Relaxed structures from a DFT study of Ti(OiPr)4 adsorbed on bare cubic TaN(100), distorted

They can include metastable forms and reference structures, such as a clean host or a free molecule. Learned potentials proposed many of the starting structures, and made any amorphous part.

A slab (C12H28N48O4Ta48Ti), relaxed in r2SCAN+rVV10 with the first 32 atoms held:
141
Lattice="12.4087 0 0 0 12.4087 0 0 0 29" pbc="T T F"
N 0 0 5
N 3.102 0 5
N 6.204 0 5
N 9.306 0 5
Ta 1.551 1.551 5
Ta 4.653 1.551 5
Ta 7.755 1.551 5
Ta 10.858 1.551 5
N 0 3.102 5
N 3.102 3.102 5
N 6.204 3.102 5
N 9.306 3.102 5
Ta 1.551 4.653 5
Ta 4.653 4.653 5
Ta 7.755 4.653 5
Ta 10.858 4.653 5
N 0 6.204 5
N 3.102 6.204 5
N 6.204 6.204 5
N 9.306 6.204 5
Ta 1.551 7.755 5
Ta 4.653 7.755 5
Ta 7.755 7.755 5
Ta 10.858 7.755 5
N 0 9.306 5
N 3.102 9.306 5
N 6.204 9.306 5
N 9.306 9.306 5
Ta 1.551 10.858 5
Ta 4.653 10.858 5
Ta 7.755 10.858 5
Ta 10.858 10.858 5
N 4.612 1.386 7.094
N 7.753 1.718 7.124
N 1.509 1.75 7.062
Ta 9.463 3.094 7.116
N 1.516 4.451 7.076
N 7.762 4.485 7.123
N 4.605 4.814 7.097
N 10.824 4.835 7.144
Ta 9.153 6.216 7.11
N 4.605 7.558 7.097
N 10.847 7.591 7.138
N 1.627 7.925 7.097
N 7.754 7.936 7.142
Ta 9.45 9.303 7.117
N 1.632 10.686 7.096
N 7.761 10.678 7.139
N 10.84 11.018 7.136
N 4.599 11.057 7.106
Ta 9.152 12.403 7.113
Ta 0.147 0.005 7.204
Ta 2.897 0.045 7.191
N 10.831 1.36 7.151
Ta 3.245 3.098 7.186
Ta 6.048 3.103 7.186
Ta 12.194 3.097 7.199
Ta 0.149 6.191 7.214
Ta 2.894 6.162 7.188
Ta 6.292 6.207 7.214
Ta 3.335 9.307 7.153
Ta 6.06 9.31 7.165
Ta 12.333 9.306 7.215
Ta 6.289 12.404 7.214
Ta 7.62 1.44 9.217
Ta 4.789 1.478 9.216
Ta 4.798 4.727 9.215
Ta 7.628 4.764 9.215
Ta 4.766 7.674 9.216
Ta 7.623 7.658 9.234
Ta 1.428 7.873 9.217
Ta 10.989 7.888 9.239
Ta 1.431 10.74 9.216
Ta 10.99 10.729 9.237
Ta 4.763 10.945 9.224
Ta 7.619 10.954 9.228
Ta 1.585 1.444 9.271
N 0.191 3.102 9.32
N 3.165 3.109 9.344
N 9.215 3.097 9.322
Ta 1.584 4.783 9.297
N 9.281 6.209 9.33
N 9.28 12.402 9.33
Ta 10.882 1.66 9.403
Ta 10.895 4.537 9.377
N 3.119 6.273 9.42
N 3.142 9.306 9.367
N 9.307 9.308 9.359
N 3.116 12.343 9.426
N 12.356 6.236 9.481
N 12.364 12.38 9.467
N 6.223 3.102 9.551
N 6.228 9.307 9.554
N 6.194 6.214 9.924
N 6.194 12.402 9.927
N 0.015 9.309 9.98
Ti 12.311 3.1 11.296
O 1.418 1.623 11.37
O 1.393 4.554 11.397
O 10.902 1.671 11.502
O 10.88 4.537 11.459
H 10.19 6.454 11.572
H 2.007 12.087 11.617
H 9.106 12.102 11.689
H 3.338 6.418 11.765
H 3.96 1.21 11.893
H 8.32 4.799 11.883
H 9.007 2.162 12.104
H 3.224 3.948 12.094
C 1.915 0.591 12.228
C 10.3 5.59 12.244
C 2.388 4.586 12.423
C 9.853 1.561 12.475
C 9.421 0.115 12.642
C 3.306 0.941 12.728
C 8.913 5.195 12.715
C 2.885 6.001 12.663
H 12.382 0.036 12.943
H 12.196 6.261 12.984
H 2.056 6.647 12.965
H 10.242 11.921 13.036
H 8.386 6.068 13.107
H 3.755 0.082 13.233
H 8.583 0.056 13.342
C 0.955 0.267 13.353
H 3.28 1.782 13.423
C 11.213 6.002 13.377
H 1.331 3.046 13.536
H 8.951 4.429 13.491
H 3.633 6.003 13.46
H 10.77 3.12 13.674
C 1.801 4.019 13.707
C 10.329 2.13 13.803
H 10.799 6.878 13.882
H 1.317 11.806 13.905
H 0.863 1.095 14.06
H 1.063 4.703 14.125
H 11.318 5.206 14.118
H 11.065 1.47 14.261
H 9.488 2.231 14.493
H 2.582 3.867 14.454

A slab (C12H28N48O4Ta48Ti), relaxed in r2SCAN+rVV10 with the first 32 atoms held:
141
Lattice="12.4087 0 0 0 12.4087 0 0 0 29" pbc="T T F"
N 0 0 5
N 3.102 0 5
N 6.204 0 5
N 9.306 0 5
Ta 1.551 1.551 5
Ta 4.653 1.551 5
Ta 7.755 1.551 5
Ta 10.858 1.551 5
N 0 3.102 5
N 3.102 3.102 5
N 6.204 3.102 5
N 9.306 3.102 5
Ta 1.551 4.653 5
Ta 4.653 4.653 5
Ta 7.755 4.653 5
Ta 10.858 4.653 5
N 0 6.204 5
N 3.102 6.204 5
N 6.204 6.204 5
N 9.306 6.204 5
Ta 1.551 7.755 5
Ta 4.653 7.755 5
Ta 7.755 7.755 5
Ta 10.858 7.755 5
N 0 9.306 5
N 3.102 9.306 5
N 6.204 9.306 5
N 9.306 9.306 5
Ta 1.551 10.858 5
Ta 4.653 10.858 5
Ta 7.755 10.858 5
Ta 10.858 10.858 5
Ta 2.88 0.007 7.146
Ta 9.077 0.007 7.143
N 4.554 1.381 7.089
N 10.739 1.389 7.094
N 1.587 1.759 7.126
N 7.787 1.77 7.126
N 1.544 4.451 7.055
N 7.725 4.471 7.138
N 10.993 4.833 7.102
N 4.696 4.852 7.06
Ta 6.396 6.208 7.133
N 4.707 7.566 7.089
N 10.992 7.586 7.088
N 7.723 7.944 7.149
N 1.537 7.97 7.093
N 7.788 10.648 7.121
N 1.584 10.665 7.121
N 4.553 11.039 7.09
N 10.738 11.035 7.094
Ta 0.045 0.007 7.176
Ta 6.27 0.008 7.172
Ta 6.036 3.098 7.189
Ta 12.256 3.065 7.176
Ta 3.273 3.153 7.192
Ta 9.478 3.159 7.166
Ta 0.261 6.206 7.163
Ta 9.273 6.208 7.178
Ta 3.279 9.267 7.181
Ta 6.036 9.319 7.194
Ta 9.476 9.262 7.163
Ta 12.248 9.358 7.169
Ta 2.974 6.207 7.27
Ta 1.431 1.45 9.221
Ta 4.762 1.452 9.204
Ta 7.634 1.464 9.224
Ta 10.972 1.468 9.209
Ta 7.943 4.776 9.229
Ta 10.758 4.753 9.212
Ta 7.95 7.641 9.239
Ta 10.768 7.665 9.2
Ta 1.421 10.99 9.221
Ta 4.766 10.961 9.2
Ta 7.64 10.955 9.215
Ta 10.966 10.971 9.208
Ta 4.672 4.569 9.286
Ta 1.614 4.753 9.325
Ta 1.627 7.714 9.321
Ta 4.685 7.833 9.33
N 3.079 0.005 9.424
N 9.274 0.01 9.432
N 3.082 3.008 9.377
N 6.279 3.132 9.426
N 9.307 3.05 9.406
N 0.012 3.168 9.41
N 3.255 6.222 9.445
N 6.289 6.209 9.366
N 12.401 6.201 9.411
N 0.002 9.274 9.373
N 6.282 9.287 9.436
N 3.092 9.413 9.37
N 9.311 9.367 9.406
N 6.2 0.002 9.916
N 12.385 0.013 9.936
N 9.365 6.21 9.977
O 4.509 4.641 11.402
O 1.722 7.645 11.387
O 4.531 7.582 11.388
Ti 2.957 6.003 11.509
H 5.183 2.716 11.57
H 11.549 8.019 11.725
H 1.124 9.579 11.668
H 6.368 9.586 11.73
H 7.066 4.381 11.8
H 0.756 3.107 12.038
H 6.432 7.113 12.008
C 5.09 3.606 12.214
C 1.149 8.639 12.243
C 5.56 7.678 12.38
C 6.492 3.994 12.649
C 12.133 8.276 12.616
C 5.965 9.124 12.628
H 12.376 5.369 12.771
O 1.996 5.27 12.863
H 3.238 2.875 13.014
H 7.02 3.119 13.037
H 5.105 9.708 12.965
C 0.547 3.341 13.085
H 11.642 9.123 13.101
H 3.014 9.168 13.155
H 11.921 3.058 13.296
C 0.743 4.829 13.336
H 12.107 7.419 13.289
C 4.207 3.21 13.378
H 6.476 4.763 13.421
H 6.729 9.165 13.409
C 2.017 8.856 13.462
H 4.69 6.056 13.55
H 1.2 2.743 13.724
C 5.098 7.056 13.69
H 4.685 2.389 13.918
H 2.095 7.933 14.04
H 4.043 4.036 14.071
H 1.585 9.632 14.097
H 4.339 7.676 14.166
H 5.944 6.974 14.376
C 0.62 5.163 14.814
H 0.746 6.232 14.988
H 12.051 4.863 15.198
H 1.391 4.632 15.378

The free adsorbate (C12H28O4Ti), relaxed in r2SCAN+rVV10:
45
C12H28O4Ti
Ti 0.113 -0.051 -0.873
C -2.084 -2.752 1.226
C -1.963 -1.25 1.031
C -2.094 -0.485 2.338
O -0.708 -0.962 0.449
H -1.976 -3.269 0.272
H -1.301 -3.104 1.902
H -3.054 -3.008 1.654
H -2.748 -0.914 0.339
H -1.309 -0.794 3.031
H -1.996 0.587 2.163
H -3.064 -0.675 2.801
C 2.916 -1.995 -1.094
C 1.734 -2.322 -1.996
C 1.001 -3.574 -1.542
O 0.834 -1.234 -2.045
H 3.395 -1.069 -1.414
H 2.576 -1.869 -0.061
H 3.655 -2.798 -1.115
H 2.101 -2.472 -3.02
H 0.153 -3.775 -2.198
H 1.666 -4.439 -1.555
H 0.626 -3.435 -0.525
C 1.723 0.83 2.248
C 2.283 1.298 0.916
C 2.523 2.798 0.886
O 1.402 0.954 -0.129
H 2.423 1.048 3.057
H 0.779 1.34 2.457
H 1.53 -0.244 2.229
H 3.234 0.781 0.725
H 1.589 3.33 1.079
H 2.9 3.104 -0.09
H 3.25 3.086 1.648
C -1.025 3.25 -1.027
C -1.778 2.189 -1.81
C -3.205 2.017 -1.315
O -1.115 0.945 -1.736
H -1.507 4.223 -1.136
H 0.006 3.328 -1.375
H -1.005 2.99 0.035
H -1.801 2.475 -2.87
H -3.769 2.945 -1.428
H -3.711 1.231 -1.875
H -3.201 1.741 -0.257

A slab (C12H28N48O4Ta48Ti), relaxed in rev-vdW-DF2 with the first 32 atoms held:
141
Lattice="12.4534 0 0 0 12.4534 0 0 0 29.1044" pbc="T T F"
N 0 0 5.018
N 3.113 0 5.018
N 6.226 0 5.018
N 9.339 0 5.018
Ta 1.557 1.557 5.018
Ta 4.67 1.557 5.018
Ta 7.783 1.557 5.018
Ta 10.897 1.557 5.018
N 0 3.113 5.018
N 3.113 3.113 5.018
N 6.226 3.113 5.018
N 9.339 3.113 5.018
Ta 1.557 4.67 5.018
Ta 4.67 4.67 5.018
Ta 7.783 4.67 5.018
Ta 10.897 4.67 5.018
N 0 6.226 5.018
N 3.113 6.226 5.018
N 6.226 6.226 5.018
N 9.339 6.226 5.018
Ta 1.557 7.783 5.018
Ta 4.67 7.783 5.018
Ta 7.783 7.783 5.018
Ta 10.897 7.783 5.018
N 0 9.339 5.018
N 3.113 9.339 5.018
N 6.226 9.339 5.018
N 9.339 9.339 5.018
Ta 1.557 10.897 5.018
Ta 4.67 10.897 5.018
Ta 7.783 10.897 5.018
Ta 10.897 10.897 5.018
N 4.638 1.393 7.139
N 1.531 1.738 7.107
N 7.793 1.721 7.148
N 1.532 4.486 7.123
N 7.797 4.503 7.144
N 4.638 4.831 7.144
N 4.642 7.594 7.14
N 1.599 7.947 7.139
N 1.601 10.731 7.137
N 4.638 11.087 7.147
Ta 0.13 0.014 7.238
Ta 2.925 0.025 7.201
Ta 6.325 0.001 7.241
N 10.868 1.372 7.169
Ta 3.243 3.113 7.206
Ta 6.094 3.113 7.22
Ta 9.503 3.107 7.165
Ta 12.267 3.107 7.212
N 10.866 4.846 7.16
Ta 0.133 6.207 7.245
Ta 2.925 6.202 7.2
Ta 6.327 6.225 7.242
Ta 9.192 6.237 7.158
N 10.888 7.623 7.16
N 7.777 7.954 7.161
Ta 3.306 9.341 7.178
Ta 6.097 9.343 7.217
Ta 9.472 9.338 7.161
Ta 12.364 9.34 7.245
N 7.78 10.725 7.16
N 10.884 11.054 7.159
Ta 9.191 12.444 7.161
Ta 7.676 1.477 9.248
Ta 7.69 4.751 9.245
Ta 1.578 1.461 9.332
Ta 4.787 1.539 9.256
Ta 4.8 4.689 9.258
Ta 7.682 7.734 9.266
Ta 4.751 7.767 9.256
Ta 1.46 7.871 9.259
Ta 10.996 7.896 9.273
Ta 1.465 10.808 9.259
Ta 10.999 10.787 9.271
Ta 4.745 10.918 9.262
Ta 7.675 10.947 9.262
Ta 10.922 1.633 9.435
N 0.153 3.113 9.357
N 3.177 3.12 9.41
N 9.268 3.109 9.384
Ta 10.942 4.588 9.407
Ta 1.591 4.784 9.361
N 9.331 6.236 9.383
N 3.135 6.282 9.442
N 9.324 9.342 9.431
N 3.13 12.404 9.445
N 9.325 12.443 9.383
N 12.412 6.27 9.526
N 3.149 9.338 9.459
N 12.415 12.412 9.515
N 6.257 3.114 9.63
N 6.242 9.341 9.645
N 6.207 6.242 9.785
N 6.2 12.439 9.788
N 0.018 9.341 9.893
Ti 12.385 3.112 11.346
O 1.434 1.624 11.435
O 10.96 1.682 11.546
O 1.418 4.565 11.469
O 10.945 4.559 11.501
H 10.281 6.497 11.633
H 2.016 12.117 11.664
H 9.142 12.15 11.745
H 3.358 6.455 11.804
H 8.377 4.858 11.935
H 3.987 1.191 11.955
H 3.275 3.976 12.148
H 9.055 2.18 12.151
C 1.931 0.576 12.294
C 10.379 5.62 12.305
C 9.905 1.575 12.528
C 2.432 4.61 12.493
C 9.466 0.127 12.701
C 2.921 6.035 12.717
C 3.329 0.912 12.795
C 8.981 5.243 12.775
H 12.432 0.001 13.001
H 12.291 6.285 13.043
H 2.089 6.682 13.037
H 10.289 11.967 13.1
H 8.466 6.132 13.172
H 3.775 0.033 13.286
H 8.622 0.076 13.407
C 0.964 0.245 13.416
C 11.304 6.017 13.44
H 3.315 1.745 13.511
H 3.691 6.045 13.505
H 1.393 3.059 13.63
H 9.003 4.472 13.558
H 10.833 3.142 13.732
C 1.871 4.037 13.791
C 10.38 2.148 13.86
H 10.888 6.892 13.962
H 1.336 11.824 13.972
H 0.862 1.077 14.13
H 1.139 4.723 14.238
H 11.416 5.206 14.177
H 11.113 1.482 14.334
H 9.528 2.259 14.547
H 2.681 3.882 14.521

A slab (C12H28N48O4Ta48Ti), relaxed in vdW-DF2 with the first 32 atoms held:
141
Lattice="12.7711 0 0 0 12.7711 0 0 0 29.8468" pbc="T T F"
N 0 0 5.146
N 3.193 0 5.146
N 6.385 0 5.146
N 9.578 0 5.146
Ta 1.596 1.596 5.146
Ta 4.789 1.596 5.146
Ta 7.981 1.596 5.146
Ta 11.175 1.596 5.146
N 0 3.193 5.146
N 3.193 3.193 5.146
N 6.385 3.193 5.146
N 9.578 3.193 5.146
Ta 1.596 4.789 5.146
Ta 4.789 4.789 5.146
Ta 7.981 4.789 5.146
Ta 11.175 4.789 5.146
N 0 6.385 5.146
N 3.193 6.385 5.146
N 6.385 6.385 5.146
N 9.578 6.385 5.146
Ta 1.596 7.981 5.146
Ta 4.789 7.981 5.146
Ta 7.981 7.981 5.146
Ta 11.175 7.981 5.146
N 0 9.578 5.146
N 3.193 9.578 5.146
N 6.385 9.578 5.146
N 9.578 9.578 5.146
Ta 1.596 11.175 5.146
Ta 4.789 11.175 5.146
Ta 7.981 11.175 5.146
Ta 11.175 11.175 5.146
Ta 9.428 0.008 7.32
N 4.725 1.439 7.315
N 1.547 1.803 7.273
Ta 9.741 3.18 7.325
N 1.546 4.579 7.285
N 7.997 4.628 7.344
N 4.726 4.95 7.323
Ta 9.438 6.404 7.319
N 4.73 7.786 7.319
N 1.692 8.155 7.31
Ta 9.723 9.562 7.325
N 1.691 10.999 7.311
N 4.723 11.38 7.329
Ta 0.157 0 7.415
Ta 2.965 0.048 7.404
N 11.157 1.399 7.372
N 7.981 1.769 7.353
Ta 3.337 3.196 7.398
Ta 6.223 3.196 7.389
N 11.153 4.968 7.363
Ta 2.97 6.337 7.404
Ta 0.163 6.377 7.427
N 11.165 7.812 7.379
N 7.986 8.16 7.379
Ta 3.454 9.581 7.362
Ta 6.24 9.586 7.382
N 8.005 11.003 7.372
N 11.143 11.332 7.366
Ta 6.454 -0.001 7.462
Ta 12.544 3.18 7.458
Ta 6.459 6.395 7.464
Ta 12.704 9.574 7.456
Ta 4.957 1.512 9.516
Ta 7.825 1.474 9.524
Ta 4.967 4.885 9.524
Ta 7.832 4.915 9.51
Ta 4.926 7.874 9.527
Ta 1.463 8.129 9.508
Ta 11.342 8.134 9.548
Ta 1.464 11.029 9.51
Ta 11.34 11.019 9.534
Ta 4.92 11.298 9.535
Ta 7.821 11.315 9.54
N 9.52 0.016 9.595
Ta 1.626 1.465 9.563
N 0.21 3.199 9.629
N 3.254 3.202 9.564
N 9.487 3.186 9.584
Ta 1.635 4.954 9.588
N 9.526 6.371 9.595
Ta 7.831 7.847 9.552
N 3.224 9.58 9.594
N 9.628 9.577 9.602
Ta 11.184 1.717 9.714
Ta 11.189 4.65 9.688
N 3.223 6.448 9.681
N 12.716 6.417 9.739
N 3.213 12.717 9.68
N 12.722 12.739 9.727
N 6.4 3.197 9.806
N 6.423 9.582 9.793
N 6.375 0.002 10.285
N 6.38 6.393 10.281
N 0.024 9.58 10.316
O 1.486 1.687 11.7
Ti 12.682 3.205 11.651
O 1.417 4.713 11.74
O 11.188 4.657 11.81
O 11.262 1.722 11.855
H 10.272 6.492 12.013
H 3.137 6.852 12.134
H 9.604 12.319 12.078
H 2.35 12.619 12.062
H 4.092 1.673 12.25
H 8.577 4.619 12.283
C 2.147 0.762 12.631
H 9.343 1.974 12.593
H 3.293 4.41 12.566
C 10.473 5.631 12.658
C 2.364 4.935 12.832
C 10.26 1.454 12.9
C 2.658 6.432 13.015
C 9.985 12.72 13.015
C 3.498 1.324 13.1
C 9.126 5.059 13.121
H 1.733 6.982 13.209
H 10.898 12.182 13.283
H 12.283 6.518 13.447
H 0.298 12.73 13.42
H 8.508 5.862 13.535
H 4.072 0.54 13.604
C 1.231 0.38 13.796
H 3.376 2.16 13.789
C 11.349 6.099 13.819
H 9.237 12.541 13.793
H 9.25 4.29 13.885
H 3.329 6.576 13.868
H 1.433 3.326 13.991
H 11.102 3.048 14.141
C 1.804 4.343 14.138
C 10.743 2.023 14.245
H 1.003 1.24 14.431
H 10.822 6.877 14.379
H 1.725 12.399 14.417
H 0.996 4.959 14.53
H 11.571 5.281 14.509
H 11.542 1.411 14.663
H 2.591 4.293 14.896
H 9.915 2.034 14.959
